Relaxed structures: Mg3Au on amorphous SiO2

The learned potential PET-MAD made the oxide and the electrode by melting and quenching. DFT then relaxed the atoms toward forces of 0.1 eV/Å.

A periodic stack of oxide and electrode (Au14Mg42O68Si34), relaxed in r2SCAN:
158
Lattice="10.5 0 0 0 10.5 0 0 0 26.9465" pbc="T T T"
O 2.434 7.176 0
O 7.023 7.495 0.09
O 5.694 5.14 0.282
Si 3.597 8.175 0.513
Si 5.447 3.606 0.744
O 9.554 3.752 0.919
O 6.918 2.976 0.996
Si 0.417 4.642 0.973
Si 6.104 6.535 1.01
O 7.484 9.888 1.137
O 1.755 3.769 1.265
O 4.727 7.333 1.315
O 3.052 9.331 1.496
Si 8.354 3.034 1.748
O 2.735 1.438 1.904
O 8.818 1.517 2.034
O 4.383 3.576 1.984
Si 2.856 3.025 2.187
O 0.227 5.731 2.163
O 6.961 6.153 2.338
Si 8.218 0.061 2.396
Si 2.778 10.472 2.593
O 9.403 9.56 2.818
O 8.074 3.841 3.128
O 1.391 10.141 3.331
O 7.186 0.249 3.627
Si 7.609 5.326 3.576
O 3.925 0.038 3.735
O 2.524 3.336 3.745
Si 0.03 6.201 3.698
Si 0.123 9.304 3.837
O 0.459 7.74 3.866
O 8.963 6.044 4.123
O 5.076 7.469 4.36
O 1.066 5.369 4.635
O 6.434 5.187 4.705
Si 2.334 4.425 4.915
O 0.27 1.854 4.977
O 3.737 5.213 5.127
Si 6.945 0.251 5.224
Si 5.127 6.025 5.153
Si 4.062 0.302 5.326
O 10.19 9.808 5.325
O 5.529 1.008 5.538
Si 5.365 8.324 5.75
O 6.737 9.192 5.705
Si 9.86 0.795 5.88
O 8.247 0.944 5.948
O 2.771 1.084 5.896
O 4.145 9.341 6.063
Si 1.443 1.971 6.153
O 1.979 3.528 6.272
O 5.378 6.871 6.603
O 0.318 1.233 7.221
Mg 2.821 4.119 8.356
Mg 5.293 6.262 8.676
Mg 8.768 4.753 9.087
Mg 10.492 2.021 9.335
Mg 3.478 10.402 9.282
Mg 6.451 9.482 9.373
Mg 5.26 2.721 9.643
Mg 2.125 7.023 9.632
Au 7.549 7.128 9.923
Au 0.881 4.547 10.093
Mg 9.249 9.348 10.58
Mg 7.755 1.763 11.131
Au 5.277 0.485 11.196
Mg 3.606 4.944 11.198
Mg 9.848 6.501 11.166
Mg 2.213 2.241 11.254
Mg 6.595 5.031 11.374
Mg 4.6 8.045 11.461
Mg 1.8 9.607 11.712
Au 10.221 0.942 11.883
Mg 10.168 3.661 12.44
Mg 1.768 6.53 12.827
Mg 7.449 7.481 12.779
Mg 5.353 2.702 12.967
Au 3.322 0.875 13.241
Mg 10.094 8.827 13.518
Au 9.721 6.157 13.787
Mg 5.642 10.011 13.814
Mg 4.729 6.249 13.917
Mg 8.561 0.758 13.962
Au 3.25 8.589 13.991
Mg 2.596 3.522 14.104
Mg 7.493 4.554 14.442
Mg 0.989 0.876 14.456
Au 6.704 1.867 15.38
Au 4.842 4.026 15.476
Mg 0.1 4.448 15.52
Mg 1.181 7.616 15.692
Mg 4 1.347 15.869
Mg 8.535 7.264 15.95
Au 9.742 9.741 16.142
Au 1.642 2.528 16.572
Mg 4.134 8.51 16.606
Mg 9.4 1.952 16.815
Mg 5.949 5.982 16.846
Mg 7.116 10.22 16.861
Au 8.428 4.634 17.112
Mg 2.96 5.126 17.078
Mg 1.486 10.339 17.497
Mg 6.287 3.126 17.715
Mg 0.181 5.466 18.337
Au 2.043 7.585 18.274
Au 6.46 8.123 18.303
Mg 9.201 8.764 18.827
Mg 7.664 6.01 19.261
Mg 4.327 6.925 19.444
O 9.561 6.683 19.656
Si 1.305 8.595 20.31
O 1.196 2.055 20.55
O 0.461 4.761 20.618
O 10.165 9.301 20.688
O 2.199 9.923 20.896
Si 10.33 6.262 21.023
Si 0.4 3.273 21.301
O 9.36 2.844 21.395
O 0.981 7.326 21.444
Si 1.776 0.849 21.531
O 8.457 0.375 21.888
O 6.813 2.67 21.887
Si 9.799 9.985 22.135
Si 8.272 1.945 22.162
O 9.205 6.008 22.167
O 2.949 1.646 22.35
O 3.979 6.918 22.288
O 0.528 0.476 22.537
O 6.791 7.133 22.597
O 1.058 3.407 22.799
O 3.479 4.36 22.754
Si 2.599 3.037 23.143
Si 7.986 6.192 23.204
Si 5.305 7.383 23.184
Si 6.879 3.253 23.441
O 9.556 8.998 23.39
Si 3.571 5.802 23.481
O 7.313 4.787 23.577
O 5.132 8.903 23.677
O 8.182 2.297 23.783
O 5.529 2.987 24.233
O 4.929 6.238 24.329
O 2.327 5.958 24.501
O 8.583 6.88 24.537
O 2.945 2.745 24.701
Si 9.564 8.152 24.767
O 4.505 0.646 24.906
Si 4.425 2.228 25.122
O 0.553 7.683 25.147
Si 5.097 9.675 25.097
O 6.597 9.75 25.662
Si 1.504 6.547 25.776
O 4.187 8.864 26.136
O 9.008 8.957 26.063
O 0.628 5.383 26.496
O 4.699 2.657 26.634
Si 7.538 9.005 26.735

A periodic stack of oxide and electrode (Au14Mg42O68Si34), relaxed in r2SCAN:
158
Lattice="10.5 0 0 0 10.5 0 0 0 27.6233" pbc="T T T"
O 5.052 1.531 0.206
O 8.13 8.514 0.724
Si 9.55 7.729 0.878
O 2.936 0.393 1.186
Si 6.652 8.967 1.176
O 10.44 8.813 1.646
Si 5.634 1.387 1.701
O 9.757 6.356 1.764
O 6.455 10.494 1.814
O 6.316 7.812 2.232
O 6.26 2.806 2.29
O 0.829 0.519 2.458
O 1.847 6.127 2.504
O 4.024 4.464 2.623
Si 2.443 0.833 2.701
O 4.315 1.674 2.766
Si 0.282 5.782 2.907
Si 10.38 9.828 2.869
O 0.203 4.169 3.099
Si 4.897 3.215 3.163
Si 3.215 5.738 3.296
O 2.035 2.295 3.397
O 8.908 10.394 3.37
O 4.263 6.954 3.461
Si 5.793 7.437 3.679
O 2.969 10.199 3.783
Si 0.678 2.937 4.053
O 0.442 9.074 4.181
O 10.36 6.404 4.346
O 9.806 2.103 4.379
O 6.689 6.311 4.457
O 5.969 8.781 4.578
Si 8.828 0.853 4.691
O 5.132 3.431 4.734
O 2.752 5.38 4.785
O 7.285 1.232 5.128
Si 3.269 10.156 5.377
O 4.41 0.846 5.536
O 1.237 3.361 5.524
Si 0.382 9.447 5.741
O 9.575 0.001 5.953
Si 2.104 4.618 6.049
Si 10.23 6.513 5.958
Si 5.939 1.046 6.095
Si 7.043 6.191 6.061
O 3.991 8.872 6.115
O 1.787 10.199 6.104
Si 5.624 8.784 6.177
Si 5.076 3.791 6.326
O 8.658 6.124 6.311
O 0.018 8.048 6.47
O 6.208 4.909 6.617
O 0.939 5.628 6.646
O 3.533 4.139 6.808
O 6.348 7.484 6.801
O 6.232 10.137 6.867
O 5.725 2.406 7.027
Mg 9.296 0.544 8.051
Mg 6.171 2.425 9.258
Mg 10.41 3.189 9.306
Mg 1.518 7.678 9.558
Mg 2.781 4.471 9.707
Au 8.492 1.533 10.274
Mg 7.71 9.457 10.642
Mg 0.236 10.354 10.575
Mg 4.406 7.279 10.84
Au 4.079 2.461 11
Au 9.853 7.892 11.29
Mg 3.516 10.296 11.409
Mg 0.464 5.423 11.47
Mg 5.626 4.497 11.711
Mg 8.473 3.878 11.815
Mg 6.256 1.162 11.928
Mg 7.395 6.777 11.879
Mg 1.569 2.548 12.167
Au 2.992 5.039 12.352
Mg 1.805 7.781 12.644
Au 5.732 8.988 12.76
Au 1.246 0.007 13.045
Mg 9.183 1.186 13.122
Mg 4.503 6.684 13.719
Mg 8.453 8.754 13.667
Au 9.722 6.326 13.762
Au 7.067 2.886 13.864
Mg 4.271 3.055 13.862
Mg 3.565 9.817 14.4
Mg 7.137 5.461 14.642
Mg 6.289 0.478 14.717
Mg 1.694 5.529 14.676
Mg 9.598 3.835 14.882
Mg 1.206 1.334 15.329
Mg 0.787 8.661 15.333
Mg 6.134 8.14 15.657
Au 3.241 7.494 15.971
Au 3.868 1.784 16.147
Mg 9.104 7.037 16.347
Mg 8.796 10.323 16.405
Mg 4.466 4.886 16.48
Mg 6.883 2.835 16.559
Au 9.71 2.339 17.103
Mg 1.805 3.407 17.268
Au 5.949 10.344 17.326
Mg 3.056 9.871 17.386
Au 6.884 5.941 17.462
Mg 1.584 6.597 17.825
Au 0.008 8.728 18.025
Mg 4.786 7.512 18.187
Mg 8.936 4.484 18.405
Mg 0.609 0.799 18.717
Mg 4.525 1.836 18.746
Mg 7.67 8.547 18.701
Mg 7.559 1.238 19.252
Mg 6.044 4.395 19.478
O 7.947 10.08 20.264
Si 0.46 8.91 20.354
O 0.611 0.148 20.695
O 7.225 7.76 21.015
O 1.882 8.466 21.092
O 2.97 6.117 21.547
O 9.764 8.554 21.482
Si 8.216 9.064 21.456
O 5.54 5.617 21.574
O 4.576 8.106 21.582
Si 5.934 7.225 21.841
O 1.339 2.3 21.944
Si 3.002 7.711 21.909
Si 0.811 0.784 22.167
O 3.588 3.685 22.205
Si 4.092 5.21 22.287
Si 2.185 3.266 22.922
O 7.74 9.462 22.968
O 10.012 0.652 23.194
O 1.747 10.434 23.243
O 1.311 4.578 23.357
O 6.329 7.338 23.413
O 2.782 7.808 23.528
O 4.217 5.657 23.851
Si 7.109 8.554 24.148
O 2.529 2.489 24.298
Si 0.493 10.421 24.329
Si 3.374 6.802 24.658
O 10.244 6.192 24.783
Si 0.974 5.128 24.861
O 0.123 8.956 24.892
O 6.053 9.403 25.043
O 8.251 7.919 25.103
Si 9.809 7.637 25.415
O 0.713 0.998 25.538
O 2.213 5.999 25.453
Si 1.627 2.352 25.638
O 4.205 7.656 25.742
O 0.79 3.763 25.771
Si 4.916 9.051 26.144
O 3.821 10.245 26.337
O 2.649 2.12 26.864
O 10.055 7.464 27.004
Si 3.578 0.927 27.428
O 5.638 8.859 27.571
